Relaxed surfaces of Ba3Sr9Bi4Br12 (R-3m)

Miller indices refer to the conventional cell with roughly a = 9.3 Å, c = 45.5 Å. A slab's termination, or an adsorbate's site, needn't be the most stable one. Unless it was free, the lattice is the bulk crystal's, which may come from another functional.

A (10-14) slab (6 Ba, 8 Bi, 24 Br and 18 Sr atoms), relaxed in r2SCAN with the first 28 atoms held:
56
Lattice="9.2809 0 0 0 18.5827 0 0 0 25.8316" pbc="T T F"
Bi 4.64 0.057 11.248
Bi 0 14.077 11.189
Sr 2.321 16.357 11.221
Sr 6.959 16.357 11.221
Br 0 0.056 11.254
Sr 2.32 2.338 11.277
Sr 6.961 2.338 11.277
Bi 0 4.62 11.307
Br 4.64 4.62 11.301
Sr 2.319 6.903 11.334
Sr 6.962 6.903 11.334
Br 0 9.174 11.304
Ba 2.32 11.63 11.277
Ba 6.961 11.63 11.277
Br 4.64 14.086 11.25
Bi 4.64 9.182 11.365
Sr 4.64 0.09 14.502
Br 2.317 2.37 14.532
Br 6.964 2.37 14.532
Br 2.368 16.356 14.466
Br 6.913 16.356 14.466
Sr 0 4.656 14.56
Br 2.317 6.942 14.589
Br 6.964 6.942 14.589
Sr 4.64 9.222 14.619
Ba 0 13.947 14.56
Br 2.368 11.539 14.654
Br 6.913 11.539 14.654
Ba 4.64 9.222 8.004
Br 2.259 11.707 7.992
Br 7.022 11.707 7.992
Sr 0 14.047 8.025
Sr 4.64 0.055 8.086
Br 2.32 2.336 8.122
Br 6.961 2.336 8.122
Sr 0 4.594 8.141
Br 2.333 16.355 8.065
Br 6.948 16.355 8.065
Br 2.257 6.857 8.166
Br 7.024 6.857 8.166
Sr 2.321 2.413 17.624
Sr 6.96 2.413 17.624
Sr 2.316 6.962 17.68
Sr 6.965 6.962 17.68
Sr 2.323 11.531 17.746
Sr 6.958 11.531 17.746
Br 4.64 4.692 17.775
Br 0 9.248 17.834
Ba 2.328 16.282 17.776
Ba 6.953 16.282 17.776
Br 0 0.134 17.857
Bi 4.64 0.151 17.887
Bi 0 4.679 17.94
Br 4.64 13.819 17.917
Bi 4.64 9.238 17.995
Bi 0 13.822 18.053

A (1 0 -1 10) slab (9 Ba, 12 Bi, 36 Br and 27 Sr atoms), relaxed in r2SCAN with the first 34 atoms held:
84
Lattice="9.2809 0 0 0 30.7938 0 0 0 27.6873" pbc="T T F"
Sr 0 7.072 11.776
Sr 2.32 14.723 11.862
Sr 6.961 14.723 11.862
Sr 4.64 22.374 11.949
Ba 2.32 30.12 11.862
Ba 6.961 30.12 11.862
Br 2.273 4.961 12.731
Br 7.008 4.961 12.731
Br 0 12.649 12.814
Bi 4.64 12.647 12.809
Br 2.317 20.299 12.895
Br 6.964 20.299 12.895
Br 4.64 27.91 12.934
Bi 0 27.943 12.986
Ba 4.64 2.822 13.844
Sr 2.321 10.57 13.758
Sr 6.959 10.57 13.758
Sr 0 18.219 13.844
Sr 2.321 25.868 13.929
Sr 6.959 25.868 13.929
Bi 0 8.495 14.701
Br 4.64 8.529 14.753
Br 2.317 16.14 14.792
Br 6.964 16.14 14.792
Br 0 23.79 14.873
Bi 4.64 23.792 14.878
Br 2.273 0.684 14.956
Br 7.008 0.684 14.956
Sr 4.64 14.065 15.738
Ba 2.32 6.319 15.825
Ba 6.961 6.319 15.825
Sr 2.32 21.716 15.825
Sr 6.961 21.716 15.825
Sr 0 29.367 15.912
Br 8.192 25.653 7.171
Ba 7.15 22.915 8.174
Sr 2.539 7.298 8.314
Sr 0.066 14.678 8.373
Br 4.604 5.295 8.692
Bi 9.271 5.694 8.743
Br 9.096 20.458 8.736
Br 2.544 13.253 8.944
Br 6.792 13.372 8.887
Bi 4.568 20.998 8.881
Br 1.871 28.825 9.001
Sr 6.982 3.663 9.926
Ba 0.366 26.348 9.882
Sr 2.241 3.516 9.96
Sr 4.83 11.21 10.016
Sr 2.276 19.172 10.025
Sr 6.733 18.956 10.095
Br 2.489 9.319 10.617
Bi 4.687 1.447 10.666
Bi 9.276 16.788 10.72
Br 9.235 1.538 10.874
Br 7.014 9.384 10.888
Br 4.601 16.754 10.934
Br 7.062 24.311 11.115
Br 2.379 24.334 11.292
Br 2.379 12.105 16.395
Br 7.062 12.127 16.572
Br 9.235 4.106 16.813
Br 4.601 19.684 16.753
Br 7.014 27.054 16.799
Bi 4.687 4.197 17.021
Bi 9.276 19.651 16.968
Br 2.489 27.12 17.07
Sr 6.733 17.483 17.592
Sr 2.241 2.128 17.727
Sr 2.276 17.266 17.662
Sr 4.83 25.228 17.672
Sr 6.982 1.981 17.762
Ba 0.366 10.091 17.806
Br 1.871 7.613 18.686
Br 2.544 23.186 18.743
Bi 4.568 15.44 18.806
Br 6.792 23.067 18.8
Bi 9.271 30.745 18.945
Br 4.604 0.349 18.996
Br 9.096 15.98 18.951
Sr 0.066 21.76 19.314
Sr 2.539 29.14 19.373
Ba 7.15 13.523 19.513
Br 8.192 10.785 20.517

A (10-14) slab (6 Ba, 8 Bi, 24 Br and 18 Sr atoms), relaxed in r2SCAN with the first 12 atoms held:
56
Lattice="9.2809 0 0 0 18.5827 0 0 0 28.9325" pbc="T T F"
Br 2.273 2.409 14.401
Br 7.008 2.409 14.401
Sr 0 4.726 14.437
Ba 4.64 0 14.495
Br 2.324 7.006 14.466
Br 6.957 7.006 14.466
Sr 4.64 9.291 14.495
Br 2.324 11.577 14.524
Br 6.957 11.577 14.524
Sr 0 13.857 14.553
Br 2.273 16.174 14.589
Br 7.008 16.174 14.589
Br 1.681 2.626 7.82
Ba 0.054 12.938 7.834
Sr 0.184 5.13 8.036
Br 6.966 6.95 8.014
Br 2.665 11.366 8.009
Br 6.734 11.356 8
Br 2.377 7.139 8.087
Sr 4.727 9.046 8.113
Bi 4.668 0.074 10.857
Sr 2.317 2.37 10.894
Bi 0.022 13.832 10.969
Bi 9.24 4.67 11.147
Br 9.264 0.096 11.158
Br 4.632 4.68 11.15
Bi 4.654 9.247 11.244
Br 0.015 9.314 11.218
Br 4.647 13.82 11.258
Sr 6.895 2.385 11.397
Sr 2.324 6.952 11.415
Sr 6.951 6.951 11.365
Sr 2.371 11.527 11.376
Sr 6.952 11.525 11.435
Ba 2.34 16.336 11.391
Ba 6.95 16.305 11.386
Ba 2.321 2.366 17.721
Bi 0.006 4.735 17.68
Bi 4.616 9.333 17.707
Sr 2.272 11.598 17.668
Sr 6.992 7.02 17.847
Br 9.263 9.405 17.792
Bi 0.009 13.921 17.808
Br 4.594 13.937 17.757
Sr 2.317 16.191 17.758
Sr 6.95 16.169 17.759
Ba 6.95 2.386 17.886
Br 4.616 4.746 17.905
Bi 4.649 18.46 17.9
Br 9.27 18.449 17.971
Sr 6.932 11.648 18.117
Sr 2.236 7.068 18.152
Br 6.959 7.006 20.831
Sr 4.921 9.055 20.994
Br 6.225 11.713 21.035
Br 2.325 7.682 21.083

A (10-17) slab (9 Ba, 12 Bi, 36 Br and 27 Sr atoms), relaxed in r2SCAN with the first 39 atoms held:
84
Lattice="9.2809 0 0 -4.6404 24.1285 0 0 0 30.9711" pbc="T T F"
Br 2.317 0.486 12.211
Br 6.964 0.486 12.211
Br 4.64 12.402 12.311
Bi 0 12.426 12.367
Sr 0 22.413 12.803
Sr 2.321 10.225 12.957
Sr 6.959 10.225 12.957
Br -2.273 20.174 13.399
Br 2.273 20.174 13.399
Br 0 8.019 13.547
Bi 4.64 8.02 13.552
Sr 2.32 5.817 14.145
Sr 6.961 5.817 14.145
Ba 4.64 17.881 14.145
Bi 0 3.614 14.737
Br 4.64 3.615 14.743
Br -2.273 15.589 14.891
Br 2.273 15.589 14.891
Sr 2.319 1.41 15.333
Sr 6.962 1.41 15.333
Sr 0 13.35 15.487
Bi 0 23.336 15.922
Br 4.64 23.361 15.979
Br 2.324 11.148 16.079
Br 6.957 11.148 16.079
Sr 4.64 8.941 16.673
Ba -2.32 21.005 16.673
Ba 2.32 21.005 16.673
Br 2.324 6.733 17.268
Br 6.957 6.733 17.268
Br 0 18.649 17.368
Bi 4.64 18.674 17.424
Sr 0 4.531 17.86
Sr -2.319 16.472 18.014
Sr 2.319 16.472 18.014
Br 2.273 2.292 18.456
Br 7.008 2.292 18.456
Bi 0 14.267 18.609
Br 4.64 14.267 18.604
Br 4.563 1.503 8.334
Bi -0.042 1.818 8.321
Sr 2.486 3.544 8.283
Br -2.15 13.261 8.407
Br 2.363 13.246 8.512
Ba 0.088 11.257 9.077
Sr -2.434 23.653 9.241
Sr 2.31 23.767 9.161
Bi -0.002 21.499 9.601
Br 4.591 21.488 9.64
Br 2.406 9.013 10.028
Br 7.019 9.093 10.042
Sr -2.286 19.312 10.401
Sr 2.289 19.32 10.389
Sr 4.777 7.183 10.509
Br -0.005 17.109 10.787
Bi 4.642 17.152 10.835
Br 2.486 4.969 10.966
Br 6.815 4.951 11.207
Ba -2.36 14.665 11.178
Ba 2.349 14.702 11.264
Sr -0.212 2.733 11.46
Sr -2.294 12.062 19.024
Sr 2.304 12.062 19.026
Ba -0.225 24.018 19.328
Br 0.007 9.888 19.717
Br -2.505 21.674 19.916
Bi 4.65 9.916 20.049
Sr 2.267 7.604 20.175
Sr 7.04 7.609 20.172
Br 2.47 21.619 20.21
Sr 4.762 19.421 20.464
Br 4.613 5.659 21.059
Br -2.307 17.305 21.128
Br 2.391 17.329 21.129
Bi 0.021 5.581 21.169
Ba 6.866 3.264 21.561
Sr 0.044 15.382 21.568
Ba 2.317 3.122 21.67
Br -2.046 13.137 22.291
Br 2.081 13.118 22.297
Bi 4.649 0.876 22.639
Sr 4.664 11.833 22.553
Sr 2.562 23.279 22.71
Br -0.075 1.287 22.826

A (10-11) slab (12 Ba, 16 Bi, 48 Br and 36 Sr atoms), relaxed in r2SCAN with the first 50 atoms held:
112
Lattice="16.0991 0 0 5.3503 17.774 0 0 0 31.6303" pbc="T T F"
Br 2.78 1.537 12.798
Br 4.145 6.071 12.798
Br 5.456 10.424 12.798
Br 6.82 14.958 12.798
Bi 10.683 1.63 12.856
Br 12.023 6.073 12.851
Bi 13.358 10.517 12.856
Br 14.698 14.96 12.851
Sr 6.793 7.647 13.818
Sr 9.468 16.534 13.818
Sr 13.318 3.259 13.853
Sr 14.656 7.705 13.853
Sr 15.993 12.146 13.853
Sr 17.331 16.592 13.853
Br 6.751 0.395 14.816
Br 14.629 0.443 14.794
Br 8.086 4.831 14.816
Br 9.426 9.282 14.816
Br 17.304 9.33 14.794
Br 10.762 13.718 14.816
Bi 15.949 4.891 14.852
Bi 18.624 13.778 14.852
Ba 1.338 2.02 15.815
Sr 9.387 2.02 15.815
Ba 2.675 6.464 15.815
Ba 4.013 10.907 15.815
Sr 12.062 10.907 15.815
Ba 5.35 15.351 15.815
Br 4.145 3.598 16.837
Br 12.023 3.646 16.815
Bi 5.5 8.037 16.778
Br 13.363 8.097 16.815
Br 6.82 12.485 16.837
Br 14.698 12.533 16.815
Bi 8.176 16.924 16.778
Br 16.038 16.984 16.815
Sr 5.456 0.782 17.777
Sr 6.793 5.223 17.777
Sr 14.656 5.28 17.813
Sr 8.131 9.669 17.777
Sr 9.468 14.11 17.777
Sr 17.331 14.167 17.813
Bi 8.091 2.41 18.775
Br 15.994 2.504 18.832
Br 9.426 6.855 18.779
Br 17.304 6.857 18.832
Bi 10.767 11.297 18.775
Br 18.669 11.391 18.832
Br 12.101 15.742 18.779
Br 19.979 15.744 18.832
Ba 20.492 15.847 8.05
Ba 17.942 7.045 8.155
Sr 10.198 6.669 8.412
Bi 2.833 4.045 8.624
Bi 5.507 12.919 8.62
Br 4.641 8.261 8.691
Br 7.041 17.248 8.778
Br 10.764 3.905 9.014
Br 12.307 8.541 9.035
Br 13.427 12.649 9.032
Br 15.136 17.546 8.997
Sr 4.005 1.202 9.945
Sr 12.059 1.272 10.047
Sr 6.687 10.228 9.974
Sr 14.748 10.271 10.042
Sr 8.087 14.51 10.023
Sr 5.385 5.498 10.053
Bi 8.145 7.271 10.709
Br 16.035 7.398 10.718
Bi 10.748 16.18 10.755
Br 18.842 16.343 10.783
Br 6.787 2.837 10.857
Br 9.389 11.643 10.881
Br 14.503 2.849 10.982
Br 17.304 11.532 11.062
Sr 13.478 17.671 11.598
Ba 17.315 4.271 11.671
Ba 20.014 13.251 11.693
Sr 12.122 13.403 11.693
Sr 9.345 4.409 11.957
Sr 10.711 8.963 11.954
Sr 10.743 3.989 19.677
Sr 12.119 8.536 19.68
Sr 13.388 13.022 19.925
Ba 6.696 17.151 19.944
Ba 4.048 8.383 19.954
Sr 14.598 17.335 20.049
Br 5.522 5.55 20.621
Br 8.083 14.305 20.588
Br 12.001 1.278 20.785
Br 4.03 1.424 20.808
Br 14.707 10.027 20.752
Bi 13.333 5.705 20.932
Bi 16.056 14.582 20.866
Br 6.835 10.165 20.957
Sr 14.676 2.707 21.58
Sr 6.717 2.895 21.566
Sr 17.333 11.719 21.606
Sr 9.497 11.84 21.605
Sr 16.186 7.347 21.672
Sr 18.752 16.172 21.666
Br 7.776 0.39 22.634
Br 9.252 4.379 22.598
Br 10.574 9.056 22.609
Br 11.918 13.089 22.604
Br 16.893 4.56 22.882
Br 19.676 13.459 22.868
Bi 15.955 0.068 23.005
Bi 18.649 8.981 23.016
Sr 11.285 6.327 23.227
Ba 2.379 1.947 23.515
Ba 5.057 10.876 23.56
